Relaxed structures from a DFT study of these cases:
- tetrakis(dimethylamido)hafnium adsorbed on a full inhibitor layer of ethanethiol (bound by EtSH + OH* → C2H5S* + H2O; 3.3 per nm²) on amorphous HfO2 with 6.7 OH per nm²
- the reaction Hf(NMe2)4 → HfC8H24N4(H)* (in which the surface's O-H bond parts, with what it took from the surface in brackets; Hf(NMe2)4 = tetrakis(dimethylamido)hafnium) at a full inhibitor layer of ethanethiol (bound by EtSH + OH* → C2H5S* + H2O; 3.3 per nm²) on amorphous HfO2 with 6.7 OH per nm²
- the reaction [C2H5S]* + Hf(NMe2)4 → NMe2* + [C2H5S]Hf(NMe2)3 (Hf(NMe2)4 = tetrakis(dimethylamido)hafnium) at a full inhibitor layer of ethanethiol (bound by EtSH + OH* → C2H5S* + H2O; 3.3 per nm²) on amorphous HfO2 with 6.7 OH per nm²
- the reaction O-H* + Hf(NMe2)4 → O-Hf(NMe2)3* + HNMe2 (Hf(NMe2)4 = tetrakis(dimethylamido)hafnium) at a full inhibitor layer of ethanethiol (bound by EtSH + OH* → C2H5S* + H2O; 3.3 per nm²) on amorphous HfO2 with 6.7 OH per nm²
- tetrakis(dimethylamido)hafnium adsorbed on a full inhibitor layer of ethanethiol (bound by EtSH + OH* → C2H5S* + H2O; 3.3 per nm²), less one molecule per cell, on amorphous HfO2 with 6.7 OH per nm²
- the reaction O-H* + Hf(NMe2)4 → O-Hf(NMe2)3* + HNMe2 (Hf(NMe2)4 = tetrakis(dimethylamido)hafnium) at a full inhibitor layer of ethanethiol (bound by EtSH + OH* → C2H5S* + H2O; 3.3 per nm²), less one molecule per cell, on amorphous HfO2 with 6.7 OH per nm²
- the reaction [C2H5S]* + Hf(NMe2)4 → NMe2* + [C2H5S]Hf(NMe2)3 (Hf(NMe2)4 = tetrakis(dimethylamido)hafnium) at a full inhibitor layer of ethanethiol (bound by EtSH + OH* → C2H5S* + H2O; 3.3 per nm²), less one molecule per cell, on amorphous HfO2 with 6.7 OH per nm²
- the reaction Hf(NMe2)4 → HfC8H24N4(H)* (in which the surface's O-H bond parts, with what it took from the surface in brackets; Hf(NMe2)4 = tetrakis(dimethylamido)hafnium) at a full inhibitor layer of ethanethiol (bound by EtSH + OH* → C2H5S* + H2O; 3.3 per nm²), less one molecule per cell, on amorphous HfO2 with 6.7 OH per nm²

They can include metastable forms and reference structures, such as a clean host or a free molecule. Learned potentials proposed many of the starting structures, and made any amorphous part.

A slab (C16H54Hf29N4O59S4), relaxed in r2SCAN+rVV10 with the first 49 atoms held:
166
Lattice="11.0452 0 0 -0.3012 10.8186 0 0 0 32.5" pbc="T T F"
H 3.936 6.808 6
O 4.147 7.473 6.655
H 0.503 1.544 7.021
H 2.618 3.776 7.005
O 1.034 0.885 7.479
O 1.971 3.436 7.627
H 6.892 8.544 7.691
O 1.544 9.102 7.869
O 9.528 8.735 8.066
Hf 3.057 7.979 8.209
H 4.377 10.627 8.22
O 2.018 6.307 8.3
O 4.565 9.685 8.312
O 6.901 8.257 8.61
Hf -0.088 9.996 8.559
O 10.165 4.413 8.75
Hf 2.333 1.742 8.914
O 4.261 1.958 8.916
Hf 1.026 4.792 8.981
H 6.879 6.044 8.958
O 9.872 0.572 9.287
O 6.962 5.309 9.578
O 7.571 2.533 9.751
Hf 8.725 8.243 9.782
O 1.72 0.124 9.932
Hf 5.617 9.168 10.042
O 1.548 3.061 10.13
Hf 8.717 4.309 10.109
O 3.958 7.954 10.117
Hf 5.618 2.347 10.356
O 9.403 6.454 10.389
O 10.53 9.066 10.431
O 5.564 0.263 10.567
Hf 8.797 1.012 10.78
O 7.66 9.826 10.836
O 0.983 5.385 10.872
O 5.046 4.194 10.951
O 6.887 7.56 10.973
O 9.74 2.813 11.216
Hf 6.206 5.764 11.69
O 1.466 8.172 11.661
Hf 0.733 10.249 11.7
Hf -0.152 6.857 11.828
Hf 0.517 3.438 11.92
O 7.726 4.499 11.956
O 4.279 2.079 12.061
O 6.846 1.814 12.203
Hf 3.387 7.977 12.179
O 5.192 9.052 12.168
O 9.969 0.188 12.26
O 1.007 1.5 12.358
O 4.174 6.151 12.359
O 10.283 5.032 12.606
O 2.802 10.185 12.592
Hf 5.131 0.316 12.683
Hf 7.376 8.712 12.74
Hf 4.022 3.961 12.797
O 9.397 8.115 12.797
O 2.041 4.138 13.189
O 6.819 6.871 13.402
O 6.656 10.446 13.542
Hf 7.371 3.185 13.6
O 5.77 4.396 13.606
O 0.426 9.892 13.711
O 0.396 6.85 13.909
Hf 10.777 1.072 13.99
O 8.838 1.797 14.28
O -0.027 3.14 14.259
O 3.038 8.064 14.265
O 3.796 2.793 14.548
O 4.413 0.174 14.643
Hf 10.277 5.125 14.586
Hf 10.13 8.605 14.743
Hf 2.226 10.096 14.743
O 8.272 4.754 14.784
O 7.899 8.697 14.916
O 6.454 1.94 15.046
Hf 7.889 0.252 15.148
O 1.574 1.16 15.051
Hf 1.929 3.32 15.147
H 4.881 7.456 15.139
Hf 7.502 6.639 15.274
O 9.578 10.533 15.347
Hf 1.885 6.837 15.411
O 3.291 5.217 15.476
O 9.517 6.824 15.607
O 0.821 5.028 15.839
O 5.463 7.04 15.801
O 0.91 8.598 15.836
Hf 4.632 1.721 16.007
O 2.839 2.665 16.937
O 5.301 3.613 16.925
H 8.386 3.429 16.955
H 6.263 3.601 16.995
Hf 4.493 5.57 16.975
O 3.044 7.146 17.153
S 3.123 10.416 17.224
S 6.771 0.558 17.382
H 3.167 8.07 17.445
H 1.153 0.323 17.51
H 9.638 4.564 17.497
H 2.92 3.191 17.758
C 8.826 3.911 17.83
S 6.977 6.083 17.79
H 6.034 9.08 17.958
H 0.771 5.584 18.133
H 8.54 9.339 18.102
C 1.931 0.012 18.209
H 0.921 8.804 18.445
H 9.261 3.127 18.457
C 6.487 9.919 18.488
C 7.812 4.687 18.648
H 2.197 0.876 18.818
C 7.897 9.605 18.946
H 7.011 4.047 19.027
C 1.182 9.663 19.066
S 3.522 4.841 19.235
C 0.801 5.543 19.223
H 4.838 1.491 19.257
H 5.839 10.174 19.328
H 2.412 6.962 19.448
H 0.549 4.525 19.526
H 8.294 5.138 19.514
H 8.342 10.463 19.454
H 0.029 6.215 19.613
H 7.883 8.759 19.636
H 0.298 9.944 19.647
H 7.346 1.886 19.826
C 2.156 5.954 19.762
H 1.964 9.366 19.769
H 5.354 7.729 20.18
C 4.689 1.686 20.333
H 3.668 2.062 20.449
H 7.746 6.829 20.682
H 4.742 0.711 20.848
C 6.991 2.091 20.848
N 5.649 2.626 20.864
H 2.181 5.906 20.851
H 1.981 3.201 21.24
C 5.163 7.364 21.205
H 7.688 2.791 21.318
H 4.088 7.189 21.292
H 7.054 1.14 21.403
N 5.909 6.162 21.502
C 7.32 6.437 21.62
Hf 5.002 4.337 21.804
H 7.868 5.531 21.894
H 5.423 8.183 21.896
H 0.992 4.363 22.132
C 1.88 3.712 22.201
H 7.524 7.192 22.397
N 3.069 4.466 22.512
H 1.653 2.953 22.967
H 5.878 1.877 23.382
N 6.04 3.967 23.537
H 2.052 5.939 23.643
C 2.896 5.235 23.729
H 3.79 5.826 23.95
C 6.216 2.638 24.087
H 6.304 5.969 24.112
H 7.272 2.434 24.328
C 6.435 4.961 24.51
H 2.701 4.597 24.605
H 7.491 4.847 24.801
H 5.646 2.506 25.02
H 5.842 4.884 25.436

A slab (C16H54Hf29N4O59S4), relaxed in r2SCAN+rVV10 with the first 49 atoms held:
166
Lattice="11.0452 0 0 -0.3012 10.8186 0 0 0 32.5" pbc="T T F"
H 3.936 6.808 6
O 4.147 7.473 6.655
H 0.503 1.544 7.021
H 2.618 3.776 7.005
O 1.034 0.885 7.479
O 1.971 3.436 7.627
H 6.892 8.544 7.691
O 1.544 9.102 7.869
O 9.528 8.735 8.066
Hf 3.057 7.979 8.209
H 4.377 10.627 8.22
O 2.018 6.307 8.3
O 4.565 9.685 8.312
O 6.901 8.257 8.61
Hf -0.088 9.996 8.559
O 10.165 4.413 8.75
Hf 2.333 1.742 8.914
O 4.261 1.958 8.916
Hf 1.026 4.792 8.981
H 6.879 6.044 8.958
O 9.872 0.572 9.287
O 6.962 5.309 9.578
O 7.571 2.533 9.751
Hf 8.725 8.243 9.782
O 1.72 0.124 9.932
Hf 5.617 9.168 10.042
O 1.548 3.061 10.13
Hf 8.717 4.309 10.109
O 3.958 7.954 10.117
Hf 5.618 2.347 10.356
O 9.403 6.454 10.389
O 10.53 9.066 10.431
O 5.564 0.263 10.567
Hf 8.797 1.012 10.78
O 7.66 9.826 10.836
O 0.983 5.385 10.872
O 5.046 4.194 10.951
O 6.887 7.56 10.973
O 9.74 2.813 11.216
Hf 6.206 5.764 11.69
O 1.466 8.172 11.661
Hf 0.733 10.249 11.7
Hf -0.152 6.857 11.828
Hf 0.517 3.438 11.92
O 7.726 4.499 11.956
O 4.279 2.079 12.061
O 6.846 1.814 12.203
Hf 3.387 7.977 12.179
O 5.192 9.052 12.168
O 9.969 0.189 12.26
O 1.007 1.5 12.358
O 4.174 6.151 12.359
O 10.283 5.032 12.606
O 2.802 10.186 12.592
Hf 5.131 0.316 12.682
Hf 7.376 8.712 12.74
Hf 4.022 3.961 12.797
O 9.396 8.115 12.798
O 2.041 4.138 13.189
O 6.818 6.871 13.403
O 6.656 10.446 13.543
Hf 7.372 3.185 13.6
O 5.77 4.396 13.606
O 0.426 9.892 13.711
O 0.396 6.851 13.908
Hf 10.777 1.072 13.99
O 8.838 1.797 14.28
O -0.027 3.141 14.26
O 3.039 8.065 14.264
O 3.796 2.792 14.548
O 4.413 0.175 14.643
Hf 10.277 5.125 14.586
Hf 10.13 8.605 14.743
Hf 2.226 10.096 14.743
O 8.272 4.755 14.783
O 7.9 8.698 14.917
O 6.454 1.94 15.047
Hf 7.889 0.252 15.149
O 1.575 1.16 15.052
Hf 1.929 3.32 15.147
H 4.883 7.458 15.141
Hf 7.502 6.64 15.275
O 9.578 10.534 15.348
Hf 1.886 6.838 15.41
O 3.291 5.218 15.474
O 9.518 6.825 15.607
O 0.822 5.028 15.839
O 5.464 7.041 15.803
O 0.911 8.598 15.836
Hf 4.633 1.722 16.007
O 2.839 2.666 16.937
H 8.386 3.422 16.946
O 5.3 3.613 16.927
H 6.262 3.602 16.995
Hf 4.492 5.57 16.974
O 3.044 7.147 17.153
S 3.124 10.418 17.224
S 6.777 0.554 17.383
H 3.166 8.071 17.444
H 1.159 0.335 17.513
H 9.638 4.559 17.483
H 2.918 3.192 17.758
C 8.829 3.905 17.82
S 6.98 6.078 17.789
H 6.04 9.071 17.941
H 0.768 5.605 18.128
H 8.545 9.33 18.101
C 1.936 0.021 18.211
H 9.269 3.122 18.444
H 0.916 8.817 18.452
C 6.489 9.908 18.479
C 7.818 4.679 18.643
H 2.207 0.885 18.819
C 7.898 9.593 18.943
H 7.019 4.039 19.024
C 1.182 9.676 19.071
H 4.872 1.47 19.239
S 3.516 4.844 19.23
C 0.797 5.558 19.217
H 5.838 10.156 19.318
H 0.54 4.539 19.513
H 8.305 5.129 19.507
H 2.414 6.969 19.459
H 8.34 10.448 19.457
H 0.028 6.231 19.611
H 7.88 8.743 19.628
H 0.301 9.963 19.652
C 2.153 5.958 19.762
H 1.964 9.376 19.773
H 7.37 1.869 19.855
H 5.311 7.717 20.196
C 4.698 1.683 20.307
H 3.678 2.069 20.392
H 7.717 6.822 20.661
H 4.731 0.716 20.838
N 5.652 2.624 20.847
C 6.991 2.081 20.867
H 2.175 5.899 20.85
H 1.977 3.165 21.216
C 5.14 7.353 21.225
H 4.066 7.175 21.331
H 7.034 1.133 21.429
H 7.679 2.779 21.351
N 5.894 6.153 21.509
C 7.306 6.43 21.605
Hf 4.992 4.326 21.799
H 7.859 5.525 21.872
H 5.409 8.173 21.911
H 0.98 4.332 22.093
C 1.867 3.681 22.174
H 7.521 7.186 22.379
N 3.054 4.433 22.497
H 1.631 2.925 22.941
H 5.768 1.867 23.387
N 6.02 3.95 23.537
H 2.042 5.915 23.621
C 2.871 5.194 23.717
H 3.771 5.765 23.965
C 6.133 2.616 24.093
H 6.375 5.94 24.1
H 7.178 2.366 24.341
C 6.469 4.931 24.501
H 2.644 4.549 24.581
H 7.523 4.772 24.779
H 5.552 2.511 25.022
H 5.887 4.884 25.436

A slab (C16H54Hf29N4O59S4), relaxed in r2SCAN+rVV10 with the first 49 atoms held:
166
Lattice="11.0452 0 0 -0.3012 10.8186 0 0 0 32.5" pbc="T T F"
H 3.936 6.808 6
O 4.147 7.473 6.655
H 0.503 1.544 7.021
H 2.618 3.776 7.005
O 1.034 0.885 7.479
O 1.971 3.436 7.627
H 6.892 8.544 7.691
O 1.544 9.102 7.869
O 9.528 8.735 8.066
Hf 3.057 7.979 8.209
H 4.377 10.627 8.22
O 2.018 6.307 8.3
O 4.565 9.685 8.312
O 6.901 8.257 8.61
Hf -0.088 9.996 8.559
O 10.165 4.413 8.75
Hf 2.333 1.742 8.914
O 4.261 1.958 8.916
Hf 1.026 4.792 8.981
H 6.879 6.044 8.958
O 9.872 0.572 9.287
O 6.962 5.309 9.578
O 7.571 2.533 9.751
Hf 8.725 8.243 9.782
O 1.72 0.124 9.932
Hf 5.617 9.168 10.042
O 1.548 3.061 10.13
Hf 8.717 4.309 10.109
O 3.958 7.954 10.117
Hf 5.618 2.347 10.356
O 9.403 6.454 10.389
O 10.53 9.066 10.431
O 5.564 0.263 10.567
Hf 8.797 1.012 10.78
O 7.66 9.826 10.836
O 0.983 5.385 10.872
O 5.046 4.194 10.951
O 6.887 7.56 10.973
O 9.74 2.813 11.216
Hf 6.206 5.764 11.69
O 1.466 8.172 11.661
Hf 0.733 10.249 11.7
Hf -0.152 6.857 11.828
Hf 0.517 3.438 11.92
O 7.726 4.499 11.956
O 4.279 2.079 12.061
O 6.846 1.814 12.203
Hf 3.387 7.977 12.179
O 5.192 9.052 12.168
O 9.969 0.187 12.261
O 1.006 1.501 12.358
O 4.178 6.152 12.363
O 10.282 5.032 12.607
O 2.803 10.184 12.594
Hf 5.132 0.316 12.682
Hf 7.379 8.714 12.736
Hf 4.022 3.959 12.798
O 9.399 8.116 12.797
O 2.04 4.136 13.19
O 6.827 6.871 13.392
O 6.658 10.447 13.541
Hf 7.374 3.184 13.603
O 5.772 4.394 13.605
O 0.428 9.893 13.712
O 0.397 6.848 13.909
Hf 10.777 1.072 13.992
O 8.839 1.795 14.281
O -0.026 3.141 14.261
O 3.035 8.059 14.265
O 3.798 2.793 14.547
O 4.412 0.178 14.643
Hf 10.275 5.123 14.588
Hf 10.13 8.608 14.742
Hf 2.228 10.097 14.744
O 8.273 4.748 14.806
O 7.901 8.699 14.909
O 6.459 1.936 15.049
H 4.862 7.373 15.047
O 1.577 1.162 15.051
Hf 1.931 3.321 15.148
Hf 7.886 0.249 15.151
Hf 7.504 6.647 15.267
Hf 1.876 6.838 15.415
O 9.578 10.533 15.35
O 3.276 5.213 15.47
O 9.521 6.827 15.607
O 5.441 7 15.737
O 0.813 5.026 15.849
O 0.909 8.601 15.839
Hf 4.638 1.721 16.004
O 2.856 2.673 16.938
O 5.331 3.628 16.912
H 6.292 3.622 16.999
Hf 4.491 5.564 16.959
O 3.032 7.127 17.17
S 3.108 10.422 17.233
S 6.734 0.506 17.376
H 8.287 3.513 17.393
H 1.112 0.269 17.471
H 9.586 4.717 17.477
H 3.151 8.049 17.467
H 2.94 3.203 17.759
S 6.935 6.255 17.771
H 6.016 9.002 17.858
C 8.84 4.175 18.064
C 1.892 0.008 18.187
H 0.822 5.431 18.205
H 8.471 9.343 18.322
H 0.919 8.795 18.482
C 6.367 9.845 18.454
H 2.122 0.9 18.769
H 9.373 3.544 18.78
C 7.94 5.137 18.817
C 7.717 9.562 19.083
C 1.169 9.675 19.079
S 3.602 4.792 19.228
H 5.608 10.062 19.206
C 0.87 5.396 19.294
H 8.539 5.798 19.447
H 7.003 2.475 19.466
H 7.23 4.62 19.469
H 2.436 6.874 19.526
H 5.242 2.476 19.567
H 0.661 4.37 19.608
H 0.084 6.042 19.697
H 7.641 8.693 19.741
H 0.285 9.957 19.658
H 8.062 10.416 19.67
C 2.219 5.847 19.814
H 1.962 9.409 19.783
C 6.155 2.376 20.161
H 4.852 7.761 20.323
H 6.198 1.342 20.548
H 6.169 6.605 20.548
H 3.311 1.958 20.7
H 1.597 2.393 20.731
H 2.252 5.783 20.901
C 5.45 7.227 21.087
N 6.208 3.354 21.222
H 8.325 3.448 21.262
C 2.485 2.224 21.367
H 6.013 7.995 21.646
C 7.468 3.255 21.932
H 2.269 1.343 21.995
Hf 4.607 4.372 22.046
N 4.63 6.426 21.957
H 3.042 7.826 22.117
N 2.812 3.381 22.165
H 7.622 2.252 22.362
H 0.821 4.008 22.549
C 3.739 7.244 22.746
H 7.515 3.977 22.75
C 1.744 3.716 23.078
H 3.141 6.626 23.422
H 4.29 7.969 23.367
H 1.485 2.866 23.73
H 2.037 4.546 23.726
N 5.064 4.293 24.037
H 5.984 6.167 24.201
H 4.233 2.377 24.262
C 4.817 3.105 24.829
C 5.815 5.268 24.796
H 5.756 2.62 25.141
H 6.798 4.875 25.109
H 4.259 3.344 25.749
H 5.285 5.558 25.717

A slab (C8H30Hf28O59S4), relaxed in r2SCAN+rVV10 with the first 49 atoms held:
129
Lattice="11.0452 0 0 -0.3012 10.8186 0 0 0 30" pbc="T T F"
H 3.936 6.808 6
O 4.147 7.473 6.655
H 0.503 1.544 7.021
H 2.618 3.776 7.005
O 1.034 0.885 7.479
O 1.971 3.436 7.627
H 6.892 8.544 7.691
O 1.544 9.102 7.87
O 9.528 8.735 8.066
Hf 3.057 7.979 8.209
H 4.377 10.627 8.22
O 2.018 6.307 8.3
O 4.565 9.685 8.312
O 6.901 8.257 8.61
Hf -0.088 9.996 8.559
O 10.165 4.413 8.75
Hf 2.333 1.742 8.914
O 4.261 1.958 8.916
Hf 1.026 4.792 8.981
H 6.879 6.044 8.958
O 9.872 0.572 9.287
O 6.962 5.309 9.578
O 7.571 2.533 9.751
Hf 8.725 8.243 9.782
O 1.72 0.124 9.932
Hf 5.617 9.168 10.042
O 1.548 3.061 10.13
Hf 8.717 4.309 10.109
O 3.958 7.954 10.117
Hf 5.618 2.347 10.356
O 9.403 6.454 10.389
O 10.53 9.066 10.431
O 5.564 0.263 10.567
Hf 8.797 1.012 10.78
O 7.66 9.826 10.836
O 0.983 5.385 10.872
O 5.046 4.194 10.951
O 6.887 7.56 10.973
O 9.74 2.813 11.216
Hf 6.206 5.764 11.69
O 1.466 8.172 11.661
Hf 0.733 10.249 11.7
Hf -0.152 6.857 11.828
Hf 0.517 3.438 11.92
O 7.726 4.499 11.956
O 4.279 2.079 12.061
O 6.846 1.814 12.203
Hf 3.387 7.977 12.179
O 5.192 9.052 12.168
O 9.968 0.188 12.259
O 1.005 1.5 12.358
O 4.177 6.151 12.361
O 10.281 5.031 12.613
O 2.801 10.186 12.591
Hf 5.134 0.317 12.68
Hf 7.377 8.715 12.737
Hf 4.023 3.961 12.799
O 9.397 8.116 12.798
O 2.039 4.133 13.187
O 6.822 6.87 13.396
O 6.659 10.448 13.543
Hf 7.38 3.187 13.598
O 5.775 4.395 13.609
O 0.423 9.891 13.71
O 0.398 6.846 13.908
Hf 10.776 1.071 13.99
O 8.84 1.797 14.278
O -0.025 3.139 14.266
O 3.037 8.065 14.263
O 3.796 2.778 14.532
O 4.422 0.163 14.64
Hf 10.28 5.122 14.597
Hf 10.129 8.61 14.743
Hf 2.226 10.092 14.737
O 8.277 4.737 14.829
O 7.896 8.702 14.914
O 6.465 1.937 15.045
O 1.574 1.156 15.051
Hf 1.935 3.313 15.146
H 4.876 7.488 15.143
Hf 7.879 0.261 15.154
Hf 7.501 6.656 15.27
O 9.573 10.536 15.348
O 3.289 5.21 15.444
Hf 1.881 6.834 15.41
O 9.518 6.828 15.604
O 5.462 7.065 15.797
O 0.908 8.596 15.834
O 0.819 5.025 15.861
Hf 4.633 1.713 15.997
H 6.312 3.609 16.775
O 2.867 2.651 16.922
O 5.35 3.613 16.851
Hf 4.504 5.548 16.933
O 3.041 7.12 17.149
S 3.119 10.413 17.207
S 6.764 0.506 17.419
H 1.17 0.352 17.54
H 8.131 3.94 17.456
H 3.15 8.033 17.472
H 2.993 3.213 17.728
H 5.653 9.086 17.731
S 7.023 6.072 17.763
C 1.95 0.011 18.221
C 8.056 4.648 18.288
H 7.322 9.266 18.285
C 6.33 9.721 18.303
H 9.058 5.055 18.443
H 0.906 8.812 18.408
H 1.398 5.675 18.539
H 2.239 0.855 18.849
S 3.546 4.734 19.12
C 1.194 9.645 19.051
H 6.522 3.581 19.38
C 7.521 3.984 19.542
C 1.946 5.563 19.474
H 1.985 9.309 19.726
H 0.329 9.924 19.658
C 5.837 9.91 19.723
H 4.845 10.364 19.727
H 8.178 3.161 19.83
H 2.163 6.561 19.856
H 0.908 3.766 20.074
H 5.776 8.94 20.222
H 6.512 10.551 20.292
H 7.47 4.696 20.367
C 1.142 4.754 20.474
H 0.202 5.264 20.7
H 1.69 4.617 21.406

A slab (C16H54Hf29N4O59S4), relaxed in r2SCAN+rVV10 with the first 49 atoms held:
166
Lattice="11.0452 0 0 -0.3012 10.8186 0 0 0 32.5" pbc="T T F"
H 3.936 6.808 6
O 4.147 7.473 6.655
H 0.503 1.544 7.021
H 2.618 3.776 7.005
O 1.034 0.885 7.479
O 1.971 3.436 7.627
H 6.892 8.544 7.691
O 1.544 9.102 7.869
O 9.528 8.735 8.066
Hf 3.057 7.979 8.209
H 4.377 10.627 8.22
O 2.018 6.307 8.3
O 4.565 9.685 8.312
O 6.901 8.257 8.61
Hf -0.088 9.996 8.559
O 10.165 4.413 8.75
Hf 2.333 1.742 8.914
O 4.261 1.958 8.916
Hf 1.026 4.792 8.981
H 6.879 6.044 8.958
O 9.872 0.572 9.287
O 6.962 5.309 9.578
O 7.571 2.533 9.751
Hf 8.725 8.243 9.782
O 1.72 0.124 9.932
Hf 5.617 9.168 10.042
O 1.548 3.061 10.13
Hf 8.717 4.309 10.109
O 3.958 7.954 10.117
Hf 5.618 2.347 10.356
O 9.403 6.454 10.389
O 10.53 9.066 10.431
O 5.564 0.263 10.567
Hf 8.797 1.012 10.78
O 7.66 9.826 10.836
O 0.983 5.385 10.872
O 5.046 4.194 10.951
O 6.887 7.56 10.973
O 9.74 2.813 11.216
Hf 6.206 5.764 11.69
O 1.466 8.172 11.661
Hf 0.733 10.249 11.7
Hf -0.152 6.857 11.828
Hf 0.517 3.438 11.92
O 7.726 4.499 11.956
O 4.279 2.079 12.061
O 6.846 1.814 12.203
Hf 3.387 7.977 12.179
O 5.192 9.052 12.168
O 9.98 0.191 12.255
O 1.012 1.504 12.376
O 4.192 6.146 12.382
O 10.277 5.023 12.596
O 2.804 10.187 12.581
Hf 5.148 0.307 12.658
Hf 7.383 8.707 12.73
Hf 3.998 3.946 12.833
O 9.392 8.12 12.786
O 2.034 4.117 13.178
O 6.845 6.857 13.389
O 6.672 10.447 13.518
Hf 7.406 3.194 13.576
O 5.771 4.342 13.634
O 0.429 9.891 13.703
O 0.381 6.881 13.893
Hf 10.808 1.085 14
O 3.031 8.058 14.244
O 8.846 1.768 14.252
O -0.031 3.147 14.348
O 4.444 0.154 14.61
Hf 10.27 5.137 14.571
O 3.773 2.805 14.726
Hf 10.139 8.599 14.732
Hf 2.229 10.103 14.723
O 8.274 4.736 14.82
O 7.899 8.713 14.905
O 6.493 1.895 15.017
H 4.855 7.235 14.962
Hf 7.923 0.208 15.129
O 1.569 1.117 15.116
Hf 1.894 3.369 15.348
Hf 7.5 6.63 15.269
Hf 1.881 6.85 15.42
O 9.604 10.531 15.36
O 3.235 5.197 15.498
O 9.507 6.835 15.602
O 5.428 6.92 15.683
O 0.768 5.137 15.829
O 0.912 8.619 15.836
Hf 4.784 1.663 15.946
H 9.162 2.432 16.646
Hf 4.472 5.561 17.003
O 5.105 3.519 17.052
S 3.247 10.346 17.145
H 0.273 1.506 17.164
H 10.263 3.715 17.178
O 3.06 7.15 17.158
O 2.033 3.053 17.28
S 6.845 0.515 17.412
H 3.261 8.078 17.386
C 9.759 2.793 17.488
H 0.931 10.264 17.632
H 9.675 0 17.84
H -0.14 5.723 17.758
S 6.871 6.327 17.766
H 5.594 3.386 17.876
N 10.759 1.822 17.958
H 5.68 9.181 17.998
H 7.439 9.219 18.06
C 1.801 10.505 18.241
H 9.089 3.023 18.314
C 6.535 9.758 18.349
H 2.053 0.727 18.553
C 10.12 0.657 18.589
H 3.945 1.827 18.642
H 0.975 6.822 18.553
H 8.793 5.221 18.658
C 0.162 6.104 18.731
C 7.781 5.375 19.024
H 7.289 4.407 19.137
H 10.363 6.681 19.143
H 1.844 8.548 19.122
H 10.85 0.101 19.167
Hf 1.238 3.146 19.22
H 9.346 1.007 19.267
S 4.095 5.147 19.429
C 1.887 9.588 19.441
N 0.554 5.044 19.628
C 4.028 1.881 19.729
H 4.796 7.441 19.728
C 6.485 9.971 19.848
H 3.055 7.238 19.886
H 4.903 2.507 19.977
H 2.811 9.743 20
H 4.25 0.865 20.088
H 1.048 9.759 20.119
H 5.563 10.474 20.142
C 4.014 6.813 20.168
H 8.258 7.102 20.235
H 7.325 10.572 20.199
N 2.816 2.395 20.309
C 7.765 6.133 20.337
H 6.523 9.004 20.355
H 9.571 3.912 20.552
H 6.738 6.293 20.66
N -0.011 2.438 20.793
H 8.906 2.302 20.911
C 0.662 5.567 20.976
H 1.348 6.424 21.026
C 9.744 2.998 21.119
H 8.283 5.563 21.112
H 10.73 5.92 21.343
H 10.438 0.49 21.417
H 1.146 0.787 21.371
C 0.181 1.247 21.587
C 3.022 2.605 21.727
H 1.018 4.804 21.67
C 4.146 6.764 21.68
H 3.806 3.359 21.901
H 5.106 6.35 21.99
H 3.363 6.142 22.116
H 4.058 7.771 22.099
H 3.345 1.678 22.227
H 2.104 2.941 22.207
H 9.664 3.242 22.192
H 0.149 1.471 22.667
